Relaxed structures: P-4m2 AlGaAs2(112) [zincblende (110)] on Cmc21 Bi2SiO5(100)

2 cells of AlGaAs2(112) on 3 of Bi2SiO5(100), with [1-10] along [010]; the film is strained by −0.5% and −3.3% in the plane and +1.5% along its normal. The learned potential PET-MAD placed the film on the substrate, for up to three pairs of terminations. DFT then relaxed up to 6 Å on each side of the interface, with the rest of the substrate held and the rest of the film rigid, and the same atoms of each slab alone.

The interface (22 Al, 44 As, 36 Bi, 22 Ga, 90 O and 18 Si atoms), relaxed in r2SCAN+rVV10:
232
Lattice="0 5.467 0 -15.9303 0 0 0 0 57.6" pbc="T T F"
O -11.598 0.545 6.574
O -6.288 0.545 6.574
O -0.978 0.545 6.574
O -14.254 4.925 6.574
O -8.944 4.925 6.574
O -3.634 4.925 6.574
Bi -13.354 0.997 7.562
Bi -8.044 0.997 7.562
Bi -2.734 0.997 7.562
Bi -10.701 4.471 7.561
Bi -5.391 4.471 7.561
Bi -0.081 4.471 7.561
O -15.433 0.622 8.998
O -10.123 0.622 8.998
O -4.813 0.622 8.998
O -12.776 4.851 9.001
O -7.466 4.851 9.001
O -2.156 4.851 9.001
O -11.79 2.574 9.904
O -6.48 2.574 9.904
O -1.17 2.574 9.904
O -14.447 2.9 9.904
O -9.136 2.9 9.904
O -3.826 2.9 9.904
Si -15.662 1.761 10.116
Si -10.352 1.761 10.116
Si -5.041 1.761 10.116
Si -13.007 3.71 10.117
Si -7.697 3.71 10.117
Si -2.386 3.71 10.117
O -15.591 1.185 11.622
O -10.281 1.185 11.622
O -4.971 1.185 11.622
O -12.936 4.289 11.62
O -7.626 4.289 11.62
O -2.316 4.289 11.62
Bi -13.254 1.211 12.635
Bi -7.944 1.211 12.635
Bi -2.634 1.211 12.635
Bi -15.909 4.256 12.635
Bi -10.599 4.256 12.635
Bi -5.289 4.256 12.635
O -11.825 0.052 13.918
O -6.514 0.052 13.918
O -1.204 0.052 13.918
O -14.48 2.681 13.93
O -9.17 2.681 13.93
O -3.86 2.681 13.93
O -11.825 2.786 13.93
O -6.514 2.786 13.93
O -1.204 2.786 13.93
O -14.48 5.415 13.918
O -9.17 5.415 13.918
O -3.86 5.415 13.918
Bi -15.909 1.523 15.213
Bi -10.599 1.523 15.213
Bi -5.289 1.523 15.213
Bi -13.254 3.944 15.213
Bi -7.944 3.944 15.213
Bi -2.634 3.944 15.213
O -12.883 1.783 16.318
O -7.573 1.783 16.318
O -2.263 1.783 16.318
O -15.538 3.684 16.318
O -10.228 3.684 16.318
O -4.918 3.684 16.318
O -14.409 0.13 17.707
O -9.098 0.13 17.707
O -3.788 0.13 17.707
Si -12.992 0.979 17.707
Si -7.682 0.979 17.707
Si -2.372 0.979 17.707
Si -15.647 4.488 17.707
Si -10.337 4.488 17.707
Si -5.027 4.488 17.707
O -11.753 5.337 17.707
O -6.443 5.337 17.707
O -1.133 5.337 17.707
O -12.883 1.783 19.097
O -7.573 1.783 19.097
O -2.263 1.783 19.097
O -15.538 3.684 19.097
O -10.228 3.684 19.097
O -4.918 3.684 19.097
Bi -15.909 1.523 20.202
Bi -10.599 1.523 20.202
Bi -5.289 1.523 20.202
Bi -13.254 3.944 20.202
Bi -7.944 3.944 20.202
Bi -2.634 3.944 20.202
O -11.825 0.052 21.497
O -6.514 0.052 21.497
O -1.204 0.052 21.497
O -14.48 2.681 21.485
O -9.17 2.681 21.485
O -3.86 2.681 21.485
O -11.825 2.786 21.485
O -6.514 2.786 21.485
O -1.204 2.786 21.485
O -14.48 5.415 21.497
O -9.17 5.415 21.497
O -3.86 5.415 21.497
Bi -13.254 1.211 22.78
Bi -7.944 1.211 22.78
Bi -2.634 1.211 22.78
Bi -15.909 4.256 22.78
Bi -10.599 4.256 22.78
Bi -5.289 4.256 22.78
O -2.356 4.429 23.748
O -12.878 4.528 23.848
O -7.596 4.5 23.824
O -15.521 0.899 23.959
O -10.166 0.884 24.002
O -4.857 0.982 23.995
Si -15.646 1.838 25.245
O -11.761 2.609 25.189
O -1.138 2.647 25.201
O -14.421 2.937 25.232
Si -2.384 3.754 25.207
Si -10.338 1.802 25.307
Si -5.032 1.837 25.348
O -6.442 2.68 25.265
O -9.125 2.923 25.293
Si -12.96 3.746 25.258
Si -7.697 3.76 25.254
O -3.803 2.958 25.424
O -2.067 4.744 26.436
O -12.833 4.576 26.617
O -7.612 4.657 26.584
O -15.575 1.131 26.708
O -10.307 1.118 26.778
O -5.018 1.074 26.771
Bi -15.909 4.601 27.271
Bi -10.515 4.647 27.648
Bi -5.533 4.661 27.681
Bi -13.297 1.307 28.379
Bi -2.563 1.285 28.384
Bi -8.038 1.725 28.444
O -14.616 5.292 29.02
O -1.112 5.286 28.966
O -11.812 5.437 29.144
O -9.104 5.436 29.09
O -3.929 5.361 29.107
O -6.682 0.142 29.16
Al -15.835 4.678 30.243
Al -7.881 4.671 30.254
As -6.054 2.968 30.394
As -13.935 2.886 30.546
As -1.865 2.882 30.539
As -9.725 2.952 30.454
Ga -11.882 4.203 30.616
Ga -3.917 4.213 30.617
Al -5.958 1.636 32.441
As -15.872 0.147 32.494
As -11.839 0.191 32.547
As -7.89 0.213 32.484
As -3.965 0.216 32.541
Al -13.876 1.52 32.546
Ga -1.927 1.537 32.545
Ga -9.841 1.591 32.483
As -13.858 2.907 34.546
As -9.88 2.926 34.529
As -5.909 2.918 34.527
As -1.943 2.922 34.544
Ga -15.863 4.266 34.54
Ga -7.888 4.32 34.512
Al -3.94 4.311 34.545
Al -11.864 4.294 34.556
As -15.864 0.191 36.564
As -11.867 0.178 36.568
As -7.899 0.191 36.564
As -3.902 0.178 36.568
Ga -13.861 1.564 36.57
Al -9.887 1.573 36.562
Ga -5.896 1.564 36.57
Al -1.922 1.573 36.562
As -13.88 2.924 38.596
As -9.883 2.912 38.6
As -5.915 2.924 38.596
As -1.918 2.912 38.6
Al -15.868 4.307 38.594
Ga -11.877 4.297 38.602
Al -7.903 4.307 38.594
Ga -3.912 4.297 38.602
As -15.865 0.178 40.632
As -11.896 0.191 40.628
As -7.899 0.178 40.632
As -3.931 0.191 40.628
Al -13.884 1.573 40.626
Ga -9.893 1.564 40.634
Al -5.919 1.573 40.626
Ga -1.928 1.564 40.634
As -13.881 2.912 42.663
As -9.912 2.924 42.659
As -5.915 2.912 42.663
As -1.947 2.924 42.659
Ga -15.874 4.297 42.666
Al -11.9 4.307 42.658
Ga -7.909 4.297 42.666
Al -3.935 4.307 42.658
As -15.894 0.191 44.691
As -11.897 0.178 44.695
As -7.928 0.191 44.691
As -3.932 0.178 44.695
Ga -13.89 1.564 44.698
Al -9.916 1.573 44.689
Ga -5.925 1.564 44.698
Al -1.951 1.573 44.689
As -9.9 2.897 46.737
As -1.935 2.897 46.737
Al -15.879 4.294 46.696
Ga -11.902 4.277 46.703
Al -7.914 4.294 46.696
Ga -3.937 4.277 46.703
As -13.899 2.888 46.752
As -5.934 2.888 46.752
As -15.876 0.19 48.718
As -11.903 0.181 48.73
As -7.911 0.19 48.718
As -3.938 0.181 48.73
Ga -9.913 1.579 48.837
Ga -1.948 1.579 48.837
Al -13.883 1.583 48.858
Al -5.918 1.583 48.858
Ga -15.892 3.878 50.342
Ga -7.926 3.878 50.342
Al -11.891 3.876 50.361
Al -3.926 3.876 50.361
As -13.896 2.72 51.033
As -9.902 2.696 51.04
As -5.931 2.72 51.033
As -1.937 2.696 51.04

The strained slab of P-4m2 AlGaAs2(112) [zincblende (110)] alone (22 Al, 44 As and 22 Ga atoms), relaxed in r2SCAN+rVV10:
88
Lattice="0 5.467 0 -15.9303 0 0 0 0 34.56" pbc="T T F"
As -13.881 2.715 6.869
As -9.908 2.693 6.862
As -5.915 2.714 6.868
As -1.944 2.692 6.861
Al -15.885 3.867 7.551
Ga -11.886 3.876 7.554
Al -7.918 3.867 7.551
Ga -3.921 3.877 7.554
Al -13.888 1.577 9.049
Al -5.923 1.577 9.049
Ga -9.896 1.575 9.067
Ga -1.931 1.575 9.067
As -15.873 0.171 9.178
As -11.893 0.182 9.185
As -7.908 0.172 9.178
As -3.928 0.182 9.185
As -13.877 2.872 11.157
As -9.9 2.887 11.161
As -5.912 2.871 11.157
As -1.935 2.886 11.16
Ga -15.867 4.271 11.214
Al -11.893 4.277 11.208
Ga -7.902 4.271 11.214
Al -3.928 4.277 11.208
As -15.873 0.179 13.215
As -11.876 0.166 13.219
As -7.907 0.179 13.215
As -3.91 0.166 13.219
Ga -13.869 1.552 13.221
Al -9.895 1.561 13.213
Ga -5.904 1.552 13.221
Al -1.93 1.561 13.213
As -13.889 2.912 15.247
As -5.923 2.912 15.247
Al -15.877 4.295 15.245
Al -7.911 4.295 15.245
As -9.892 2.9 15.251
As -1.926 2.9 15.251
Ga -11.885 4.285 15.253
Ga -3.92 4.285 15.253
As -15.873 0.166 17.283
As -11.905 0.179 17.279
As -7.908 0.166 17.283
As -3.939 0.179 17.279
Al -13.893 1.561 17.277
Ga -9.901 1.552 17.285
Al -5.927 1.561 17.277
Ga -1.936 1.552 17.285
As -13.889 2.9 19.314
As -9.921 2.912 19.311
As -5.924 2.9 19.314
As -1.955 2.912 19.311
Ga -15.882 4.285 19.317
Al -11.909 4.295 19.309
Ga -7.917 4.285 19.317
Al -3.943 4.295 19.309
As -15.902 0.179 21.342
As -11.905 0.166 21.346
As -7.937 0.179 21.342
As -3.94 0.166 21.346
Ga -13.898 1.552 21.349
Al -9.925 1.561 21.34
Ga -5.933 1.552 21.349
Al -1.959 1.561 21.34
Al -15.887 4.282 23.347
Al -7.922 4.282 23.347
As -13.907 2.876 23.403
As -9.909 2.884 23.388
As -5.942 2.876 23.403
As -1.944 2.884 23.388
Ga -11.911 4.265 23.354
Ga -3.945 4.265 23.354
As -15.885 0.178 25.369
As -11.911 0.169 25.381
As -7.919 0.178 25.369
As -3.946 0.169 25.381
Al -13.891 1.571 25.509
Ga -9.921 1.567 25.488
Al -5.926 1.571 25.509
Ga -1.956 1.567 25.488
Ga -15.9 3.866 26.993
Al -11.899 3.864 27.012
Ga -7.934 3.866 26.993
Al -3.934 3.864 27.012
As -13.904 2.708 27.684
As -9.91 2.684 27.691
As -5.939 2.708 27.684
As -1.945 2.684 27.691
